Relaxed crystal structures

CaCdCl2F2 (P4mm), relaxed in r2SCAN:
{"group": "P4mm", "cell": {"a": 3.819, "c": 6.829}, "sites": [["Ca", "1a", 0, 0, 0.195], ["Cd", "1b", 0.5, 0.5, 0.7984], ["F", "2c", 0.5, 0, 0.0054], ["Cl", "1b", 0.5, 0.5, 0.3673], ["Cl", "1a", 0, 0, 0.658]]}

CaCdClF3 (R3m), relaxed in r2SCAN:
{"group": "R3m", "cell": {"a": 3.809, "c": 23.411}, "sites": [["Ca", "3a", 0, 0, 0], ["Cd", "3a", 0, 0, 0.4688], ["F", "3a", 0, 0, 0.103], ["F", "3a", 0, 0, 0.3719], ["F", "3a", 0, 0, 0.6378], ["Cl", "3a", 0, 0, 0.8651]]}

CaCdBrF3 (R3m), relaxed in r2SCAN:
{"group": "R3m", "cell": {"a": 3.845, "c": 24.464}, "sites": [["Ca", "3a", 0, 0, 0], ["Cd", "3a", 0, 0, 0.4618], ["F", "3a", 0, 0, 0.0972], ["F", "3a", 0, 0, 0.3694], ["F", "3a", 0, 0, 0.6394], ["Br", "3a", 0, 0, 0.8625]]}

CaCdF4 (R-3m), relaxed in r2SCAN:
{"group": "R-3m", "cell": {"a": 3.824, "c": 18.801}, "sites": [["Ca", "3a", 0, 0, 0], ["Cd", "3b", 0, 0, 0.5], ["F", "6c", 0, 0, 0.1254], ["F", "6c", 0, 0, 0.3755]]}
